Relaxed structures: AgBiOSe

One point defect at a time was put into AgBiOSe: Se vacancy; Bi vacancy; Ag interstitial. The perfect cell has 32 atoms. Its lattice was held, and the atoms relaxed.

AgBiOSe (P4/nmm), relaxed in r2SCAN:
{"group": "P4/nmm", "origin": 2, "cell": {"a": 3.992, "c": 9.573}, "sites": [["Ag", "2a", 0.25, 0.75, 0], ["Bi", "2c", 0.25, 0.25, 0.3715], ["O", "2b", 0.25, 0.75, 0.5], ["Se", "2c", 0.25, 0.25, 0.7981]]}

AgBiOSe (P4/nmm), relaxed in r2SCAN+D3(BJ)+SOC:
{"group": "P4/nmm", "origin": 2, "cell": {"a": 3.977, "c": 9.482}, "sites": [["Ag", "2a", 0.25, 0.75, 0], ["Bi", "2c", 0.25, 0.25, 0.3697], ["O", "2b", 0.25, 0.75, 0.5], ["Se", "2c", 0.25, 0.25, 0.7982]]}

A neutral Se vacancy in AgBiOSe (P4/nmm), 32-atom cell, relaxed in r2SCAN:
{"group": "Imm2", "cell": {"a": 7.984, "b": 7.984, "c": 19.147}, "sites": [["Ag", "4c", 0.1764, 0, 0.4554], ["Ag", "4c", 0.2059, 0, 0.0049], ["Ag", "4d", 0, 0.2763, 0.5048], ["Ag", "4d", 0, 0.3069, 0.0124], ["Bi", "2a", 0, 0, 0.1883], ["Bi", "2a", 0, 0, 0.6798], ["Bi", "2b", 0, 0.5, 0.1859], ["Bi", "2b", 0, 0.5, 0.6871], ["Bi", "8e", 0.2459, 0.2425, 0.814], ["O", "4c", 0.248, 0, 0.7502], ["O", "4c", 0.2491, 0, 0.2544], ["O", "4d", 0, 0.2479, 0.7508], ["O", "4d", 0, 0.2521, 0.2534], ["Se", "2a", 0, 0, 0.897], ["Se", "2b", 0, 0.5, 0.4024], ["Se", "2b", 0, 0.5, 0.9027], ["Se", "8e", 0.2485, 0.2511, 0.6037]]}

A neutral Se vacancy in AgBiOSe (P4/nmm), 32-atom cell, relaxed in PBEsol:
{"group": "Imm2", "cell": {"a": 7.934, "b": 7.934, "c": 18.794}, "sites": [["Ag", "4c", 0.1811, 0, 0.463], ["Ag", "4c", 0.2035, 0, 0.0053], ["Ag", "4d", 0, 0.2827, 0.5034], ["Ag", "4d", 0, 0.307, 0.0111], ["Bi", "2a", 0, 0, 0.1858], ["Bi", "2a", 0, 0, 0.6798], ["Bi", "2b", 0, 0.5, 0.1848], ["Bi", "2b", 0, 0.5, 0.6853], ["Bi", "8e", 0.2467, 0.2444, 0.8162], ["O", "4c", 0.2476, 0, 0.7502], ["O", "4c", 0.249, 0, 0.2538], ["O", "4d", 0, 0.2482, 0.7505], ["O", "4d", 0, 0.2509, 0.2532], ["Se", "2a", 0, 0, 0.8969], ["Se", "2b", 0, 0.5, 0.4], ["Se", "2b", 0, 0.5, 0.901], ["Se", "8e", 0.248, 0.2499, 0.6017]]}

A neutral Se vacancy in AgBiOSe (P4/nmm), 32-atom cell, relaxed in r2SCAN+D3(BJ)+SOC:
{"group": "Imm2", "cell": {"a": 7.953, "b": 7.953, "c": 18.965}, "sites": [["Ag", "4c", 0.178, 0, 0.4563], ["Ag", "4c", 0.2089, 0, 0.0048], ["Ag", "4d", 0, 0.275, 0.5048], ["Ag", "4d", 0, 0.3046, 0.0113], ["Bi", "2a", 0, 0, 0.1872], ["Bi", "2a", 0, 0, 0.6791], ["Bi", "2b", 0, 0.5, 0.1851], ["Bi", "2b", 0, 0.5, 0.6864], ["Bi", "8e", 0.2466, 0.2431, 0.8151], ["O", "4c", 0.2483, 0, 0.7506], ["O", "4c", 0.2487, 0, 0.2542], ["O", "4d", 0, 0.2484, 0.7511], ["O", "4d", 0, 0.2516, 0.2534], ["Se", "2a", 0, 0, 0.8977], ["Se", "2b", 0, 0.5, 0.4026], ["Se", "2b", 0, 0.5, 0.9019], ["Se", "8e", 0.2486, 0.25, 0.6032]]}

A neutral Bi vacancy in AgBiOSe (P4/nmm), 32-atom cell, relaxed in r2SCAN:
{"group": "I4mm", "cell": {"a": 7.984, "c": 19.147}, "sites": [["Ag", "8d", 0, 0.2491, 0.5017], ["Ag", "8d", 0, 0.25, 0.0009], ["Bi", "2a", 0, 0, 0.6864], ["Bi", "4b", 0, 0.5, 0.1886], ["Bi", "8c", 0.243, 0.243, 0.3087], ["O", "8d", 0, 0.2436, 0.7469], ["O", "8d", 0, 0.2751, 0.2549], ["Se", "2a", 0, 0, 0.3999], ["Se", "2a", 0, 0, 0.9054], ["Se", "4b", 0, 0.5, 0.4072], ["Se", "8c", 0.2487, 0.2487, 0.0951]]}

A neutral Bi vacancy in AgBiOSe (P4/nmm), 32-atom cell, relaxed in PBEsol:
{"group": "I4mm", "cell": {"a": 7.934, "c": 18.794}, "sites": [["Ag", "8d", 0, 0.2495, 0.5021], ["Ag", "8d", 0, 0.25, 0.0006], ["Bi", "2a", 0, 0, 0.6839], ["Bi", "4b", 0, 0.5, 0.1868], ["Bi", "8c", 0.2436, 0.2436, 0.3103], ["O", "8d", 0, 0.2435, 0.7469], ["O", "8d", 0, 0.2732, 0.2544], ["Se", "2a", 0, 0, 0.4013], ["Se", "2a", 0, 0, 0.9047], ["Se", "4b", 0, 0.5, 0.4067], ["Se", "8c", 0.2481, 0.2481, 0.0954]]}

A neutral Bi vacancy in AgBiOSe (P4/nmm), 32-atom cell, relaxed in r2SCAN+D3(BJ)+SOC:
{"group": "I4mm", "cell": {"a": 7.953, "c": 18.965}, "sites": [["Ag", "8d", 0, 0.2491, 0.5024], ["Ag", "8d", 0, 0.2499, 0.0006], ["Bi", "2a", 0, 0, 0.6856], ["Bi", "4b", 0, 0.5, 0.1874], ["Bi", "8c", 0.2425, 0.2425, 0.3094], ["O", "8d", 0, 0.2439, 0.747], ["O", "8d", 0, 0.2734, 0.254], ["Se", "2a", 0, 0, 0.4001], ["Se", "2a", 0, 0, 0.9047], ["Se", "4b", 0, 0.5, 0.4067], ["Se", "8c", 0.2473, 0.2473, 0.096]]}

A neutral Ag interstitial in AgBiOSe (P4/nmm), 32-atom cell, relaxed in r2SCAN:
33
Lattice="0 7.9841 0 -7.9841 0 0 3.9921 3.9921 9.5735" pbc="T T T"
Ag -7.559 0.022 0.029
Ag -2.481 1.508 0.001
Ag -6.74 5.236 0.001
Ag -4.687 7.289 0.002
Ag -1.983 6.57 0.055
Ag -1.369 4.042 0.876
Se 0.153 2.029 1.887
Se -3.904 2.114 2.047
Se 0.037 6.167 1.991
Se -3.898 6.09 2.082
Bi -5.932 4.028 3.535
Bi -5.896 8.112 3.516
Bi -1.876 8.123 3.587
Bi -1.914 4.041 3.73
O -5.93 6.079 4.737
O -5.896 2.088 4.787
O -1.906 2.055 4.837
O -3.957 4.026 4.787
O 0.122 4.066 4.783
O -1.87 6.114 4.787
O -3.918 8.107 4.79
O 0.104 8.088 4.786
Bi -3.943 6.07 5.844
Bi 0.138 6.108 5.986
Bi -3.956 10.037 6.038
Bi 0.128 10.074 6.06
Se -1.891 4.085 7.493
Se 2.111 4.083 7.524
Se -1.818 8.024 7.582
Se 2.028 8.133 7.686
Ag -3.939 6.616 8.698
Ag -1.412 6 9.514
Ag 0.021 8.41 9.544

A neutral Ag interstitial in AgBiOSe (P4/nmm), 32-atom cell, relaxed in PBEsol:
33
Lattice="0 7.9341 0 -7.9341 0 0 3.9671 3.9671 9.3972" pbc="T T T"
Ag -7.52 0.021 0.012
Ag -2.438 1.526 0
Ag -4.652 7.251 0.002
Ag -1.983 6.548 0.071
Ag -1.345 4.046 0.853
Se 0.139 2.013 1.839
Se -3.882 2.1 2.011
Se 0.028 6.136 1.955
Se -3.87 6.047 2.057
Bi -5.902 3.998 3.429
Bi -5.864 8.063 3.416
Bi -1.87 8.073 3.49
Bi -1.909 4.009 3.648
O -5.901 6.036 4.635
O -5.865 2.069 4.699
O -3.946 3.987 4.699
O 0.121 4.035 4.696
O -1.857 6.077 4.699
O 0.103 8.037 4.698
O -3.899 8.055 4.7
O -1.898 2.033 4.763
Bi -3.924 6.025 5.75
Bi 0.139 6.063 5.907
Bi -3.935 9.966 5.968
Bi 0.129 10.004 5.983
Se -1.885 4.064 7.341
Se 2.099 4.053 7.384
Se -1.797 7.963 7.441
Se 2.01 8.07 7.559
Ag -3.887 6.592 8.545
Ag -1.385 5.951 9.325
Ag 0.019 8.35 9.386
Ag -2.713 9.19 9.396

A neutral Ag interstitial in AgBiOSe (P4/nmm), 32-atom cell, relaxed in r2SCAN+D3(BJ)+SOC:
33
Lattice="0 7.9534 0 -7.9534 0 0 3.9767 3.9767 9.4824" pbc="T T T"
Ag -7.539 0.01 0.015
Ag -2.478 1.498 0
Ag -6.714 5.215 0.001
Ag -4.673 7.258 0.001
Ag -1.987 6.551 0.071
Ag -1.363 4.033 0.868
Se 0.152 2.02 1.851
Se -3.888 2.115 2.025
Se 0.036 6.142 1.977
Se -3.876 6.065 2.065
Bi -5.914 4.012 3.48
Bi -5.868 8.084 3.457
Bi -1.865 8.096 3.539
Bi -1.909 4.026 3.69
O -5.87 2.083 4.741
O -3.941 4.012 4.741
O 0.124 4.052 4.742
O -5.907 6.055 4.686
O -1.862 6.092 4.741
O -3.902 8.078 4.74
O 0.103 8.057 4.741
O -1.899 2.047 4.796
Bi -3.928 6.044 5.793
Bi 0.143 6.089 5.943
Bi -3.941 9.993 6.002
Bi 0.13 10.039 6.027
Se -1.886 4.077 7.417
Se 2.114 4.066 7.456
Se -1.812 7.99 7.505
Se 2.019 8.104 7.631
Ag -3.92 6.592 8.615
Ag -1.402 5.967 9.41
Ag 0.01 8.369 9.466
